Relaxed surfaces of MoSi2 (I4/mmm)

Miller indices refer to the conventional cell with roughly a = 3.2 Å, c = 7.8 Å. A slab's termination, or an adsorbate's site, needn't be the most stable one. Unless it was free, the lattice is the bulk crystal's, which may come from another functional.

A (110) slab with H2O added as an adsorbate (H2Mo12OSi24), relaxed in r2SCAN with the first 18 atoms held:
39
Lattice="-6.7658 3.9182 0 -0.0208 -7.8365 0 0 0 21.3718" pbc="T T F"
Mo -2.269 -3.918 6.128
Si -4.555 -2.594 6.052
Si -0.038 -2.594 6.052
Si -6.749 -1.324 6.052
Si -2.232 -1.324 6.052
Mo -4.517 0 6.128
Mo 0 0 6.128
Si -2.286 1.324 6.052
Si -4.48 2.594 6.052
Si -1.155 -4.564 8.285
Si -3.384 -3.273 8.285
Mo -5.652 -1.959 8.318
Mo -1.135 -1.959 8.318
Si -3.403 -0.645 8.285
Si -5.632 0.645 8.285
Si -1.115 0.645 8.285
Mo -3.383 1.959 8.318
Si -5.651 3.273 8.285
Mo -2.267 -3.919 10.548
Mo -6.78 -3.91 10.559
Si -4.535 -2.607 10.591
Si -0.019 -2.605 10.582
Si -6.767 -1.314 10.589
Si -2.246 -1.316 10.581
Mo -4.521 -0.009 10.561
Si -2.267 1.313 10.582
Si -4.494 2.603 10.584
Mo -1.13 -1.957 12.737
Mo -3.381 1.954 12.741
Si -1.169 -4.554 12.808
Si -3.356 -3.29 12.807
Mo -5.649 -1.962 12.782
Si -3.396 -0.624 12.807
Si -1.108 0.624 12.814
Si -5.611 0.652 12.815
Si -5.671 3.261 12.815
O -5.618 -1.943 15.16
H -5.236 -2.787 15.427
H -4.957 -1.272 15.377

A (110) slab with NH3 added as an adsorbate (H3Mo12NSi24), relaxed in r2SCAN with the first 18 atoms held:
40
Lattice="-6.7658 3.9182 0 -0.0208 -7.8365 0 0 0 21.3718" pbc="T T F"
Mo -2.269 -3.918 6.128
Si -4.555 -2.594 6.052
Si -0.038 -2.594 6.052
Si -6.749 -1.324 6.052
Si -2.232 -1.324 6.052
Mo -4.517 0 6.128
Mo 0 0 6.128
Si -2.286 1.324 6.052
Si -4.48 2.594 6.052
Si -1.155 -4.564 8.285
Si -3.384 -3.273 8.285
Mo -5.652 -1.959 8.318
Mo -1.135 -1.959 8.318
Si -3.403 -0.645 8.285
Si -5.632 0.645 8.285
Si -1.115 0.645 8.285
Mo -3.383 1.959 8.318
Si -5.651 3.273 8.285
Mo -2.267 -3.92 10.548
Mo -6.778 -3.909 10.56
Si -4.532 -2.608 10.589
Si -0.019 -2.605 10.58
Si -6.767 -1.313 10.591
Si -2.246 -1.315 10.582
Mo -4.521 -0.012 10.559
Si -2.268 1.313 10.581
Si -4.494 2.602 10.583
Mo -1.127 -1.956 12.735
Mo -3.382 1.95 12.74
Si -1.172 -4.554 12.811
Si -3.36 -3.287 12.806
Mo -5.649 -1.964 12.797
Si -3.401 -0.625 12.813
Si -1.115 0.619 12.81
Si -5.611 0.657 12.808
Si -5.669 3.259 12.814
N -5.642 -1.959 15.135
H -5.07 -2.711 15.503
H -6.578 -2.069 15.508
H -5.265 -1.082 15.475
